Relaxed structures: SrS3

Films of SrS3 with (100) faces were cut to different thicknesses. Each has the bulk's composition, and bare surfaces. The in-plane lattice was held at the bulk's, and all atoms relaxed.

The (100) surface of SrS3 (P-421m), 6.7 Å film, relaxed in HSE06 (VASP):
8
Lattice="6.7358 0 0 0 3.964 0 0 0 18.8072" pbc="T T F"
S 4.892 1.927 6.503
S 3.46 0.819 7.434
Sr 6.417 3.962 8.148
S 2.07 1.906 8.585
S 5.438 2.058 10.222
Sr 3.049 0.002 10.659
S 0.092 3.145 11.373
S 1.525 2.037 12.304

The (100) surface of SrS3 (P-421m), 6.7 Å film, relaxed in PBEsol (Quantum ESPRESSO):
8
Lattice="6.6446 0 0 0 3.8554 0 0 0 18.8072" pbc="T T F"
S 4.818 1.896 6.496
S 3.42 0.744 7.46
Sr 6.352 0.005 8.156
S 2.022 1.875 8.63
S 5.344 1.98 10.177
Sr 3.029 3.851 10.651
S 0.098 3.111 11.347
S 1.495 1.96 12.311

The (100) surface of SrS3 (P-421m), 6.7 Å film, relaxed in r2SCAN (VASP):
8
Lattice="6.7501 0 0 0 3.9635 0 0 0 18.8072" pbc="T T F"
S 4.906 1.93 6.49
S 3.471 0.815 7.424
Sr 6.437 3.961 8.153
S 2.061 1.913 8.59
S 5.436 2.051 10.217
Sr 3.062 0.003 10.654
S 0.096 3.149 11.384
S 1.531 2.034 12.317

The (100) surface of SrS3 (P-421m), 10.0 Å film, relaxed in HSE06 (VASP):
12
Lattice="6.7358 0 0 0 3.964 0 0 0 22.1323" pbc="T T F"
S 4.962 1.921 6.426
S 3.621 0.814 7.51
Sr 6.644 3.963 7.95
S 2.277 1.881 8.731
S 5.445 2.054 9.918
Sr 3.368 0.026 11.066
S 0 3.16 11.066
S 1.291 2.054 12.215
S 4.458 1.881 13.401
Sr 0.092 3.963 14.182
S 3.114 0.814 14.622
S 1.774 1.921 15.706

The (100) surface of SrS3 (P-421m), 10.0 Å film, relaxed in PBEsol (Quantum ESPRESSO):
12
Lattice="6.6446 0 0 0 3.8554 0 0 0 22.1323" pbc="T T F"
S 4.893 1.898 6.458
S 3.591 0.759 7.581
Sr 6.591 0.005 8.005
S 2.231 1.87 8.806
S 5.354 1.956 9.894
S 0 3.099 11.066
Sr 3.322 3.854 11.066
S 1.291 1.956 12.238
S 4.414 1.87 13.326
Sr 0.054 0.005 14.127
S 3.053 0.759 14.552
S 1.751 1.898 15.674

The (100) surface of SrS3 (P-421m), 10.0 Å film, relaxed in r2SCAN (VASP):
12
Lattice="6.7501 0 0 0 3.9635 0 0 0 22.1323" pbc="T T F"
S 4.976 1.922 6.407
S 3.634 0.809 7.497
Sr 6.67 3.963 7.952
S 2.273 1.888 8.735
S 5.451 2.049 9.908
Sr 3.375 0.023 11.066
S 0 3.165 11.066
S 1.299 2.049 12.224
S 4.477 1.888 13.398
Sr 0.08 3.963 14.181
S 3.117 0.809 14.635
S 1.774 1.922 15.725

The (100) surface of SrS3 (P-421m), 13.3 Å film, relaxed in HSE06 (VASP):
16
Lattice="6.7358 0 0 0 3.964 0 0 0 25.4575" pbc="T T F"
S 4.879 2.011 6.389
S 3.532 0.903 7.459
Sr 6.553 0.091 7.926
S 2.186 1.972 8.679
S 5.415 2.145 9.889
Sr 3.226 0.085 10.927
S 6.678 3.239 11.102
S 1.21 2.127 12.265
S 4.578 1.837 13.193
S 3.31 0.725 14.355
Sr 6.594 3.879 14.531
S 2.047 1.819 15.568
S 5.554 1.992 16.779
Sr 3.185 3.873 17.531
S 0.164 3.061 17.998
S 1.511 1.953 19.069

The (100) surface of SrS3 (P-421m), 13.3 Å film, relaxed in PBEsol (Quantum ESPRESSO):
16
Lattice="6.6446 0 0 0 3.8554 0 0 0 25.4575" pbc="T T F"
S 4.806 1.929 6.454
S 3.498 0.786 7.564
Sr 6.501 0.038 8.005
S 2.137 1.898 8.792
S 5.313 1.994 9.895
Sr 3.196 0.022 10.99
S 6.573 3.123 11.133
S 1.198 1.98 12.313
S 4.521 1.875 13.144
S 3.251 0.732 14.324
Sr 6.519 3.834 14.468
S 1.991 1.861 15.562
S 5.46 1.957 16.665
Sr 3.178 3.817 17.452
S 0.176 3.069 17.893
S 1.483 1.927 19.004

The (100) surface of SrS3 (P-421m), 13.3 Å film, relaxed in r2SCAN (VASP):
16
Lattice="6.7501 0 0 0 3.9635 0 0 0 25.4575" pbc="T T F"
S 4.891 2.012 6.369
S 3.542 0.898 7.446
Sr 6.578 0.091 7.925
S 2.18 1.978 8.685
S 5.419 2.141 9.877
Sr 3.234 0.082 10.93
S 6.691 3.243 11.101
S 1.215 2.124 12.272
S 4.59 1.84 13.185
S 3.316 0.72 14.356
Sr 6.609 3.881 14.528
S 2.043 1.823 15.581
S 5.555 1.986 16.773
Sr 3.203 3.872 17.532
S 0.167 3.065 18.011
S 1.516 1.951 19.088

The (100) surface of SrS3 (P-421m), 16.6 Å film, relaxed in HSE06 (VASP):
20
Lattice="6.7358 0 0 0 3.964 0 0 0 28.7826" pbc="T T F"
S 4.968 1.944 6.373
S 3.623 0.836 7.448
Sr 6.649 0.024 7.904
S 2.276 1.905 8.666
S 5.502 2.076 9.866
Sr 3.327 0.014 10.927
S 0.027 3.171 11.074
S 1.292 2.062 12.245
S 4.594 1.831 13.149
S 3.368 0.735 14.391
Sr 0 3.921 14.391
S 2.142 1.831 15.634
S 5.444 2.062 16.538
S 6.709 3.171 17.709
Sr 3.409 0.014 17.856
S 1.234 2.076 18.917
S 4.459 1.905 20.117
Sr 0.087 0.024 20.879
S 3.113 0.836 21.335
S 1.768 1.944 22.409

The (100) surface of SrS3 (P-421m), 16.6 Å film, relaxed in PBEsol (Quantum ESPRESSO):
20
Lattice="6.6446 0 0 0 3.8554 0 0 0 28.7826" pbc="T T F"
S 4.911 1.907 6.459
S 3.603 0.765 7.569
Sr 6.605 0.016 8.01
S 2.24 1.877 8.794
S 5.412 1.973 9.901
Sr 3.299 3.855 10.998
S 0.03 3.105 11.131
S 1.301 1.962 12.315
S 4.56 1.859 13.138
S 3.322 0.736 14.391
Sr 0 3.834 14.391
S 2.085 1.859 15.645
S 5.344 1.962 16.468
S 6.614 3.105 17.652
Sr 3.345 3.855 17.785
S 1.233 1.973 18.881
S 4.404 1.877 19.989
Sr 0.04 0.016 20.772
S 3.042 0.765 21.213
S 1.734 1.907 22.324

The (100) surface of SrS3 (P-421m), 16.6 Å film, relaxed in r2SCAN (VASP):
20
Lattice="6.7501 0 0 0 3.9635 0 0 0 28.7826" pbc="T T F"
S 4.986 1.946 6.355
S 3.638 0.832 7.434
Sr 6.678 0.024 7.905
S 2.275 1.912 8.67
S 5.509 2.074 9.856
Sr 3.336 0.014 10.926
S 0.03 3.179 11.074
S 1.303 2.061 12.252
S 4.611 1.827 13.141
S 3.375 0.724 14.391
Sr 0 3.917 14.391
S 2.139 1.827 15.642
S 5.447 2.061 16.531
S 6.72 3.179 17.709
Sr 3.414 0.014 17.856
S 1.241 2.074 18.926
S 4.475 1.912 20.112
Sr 0.072 0.024 20.878
S 3.112 0.832 21.348
S 1.764 1.946 22.428
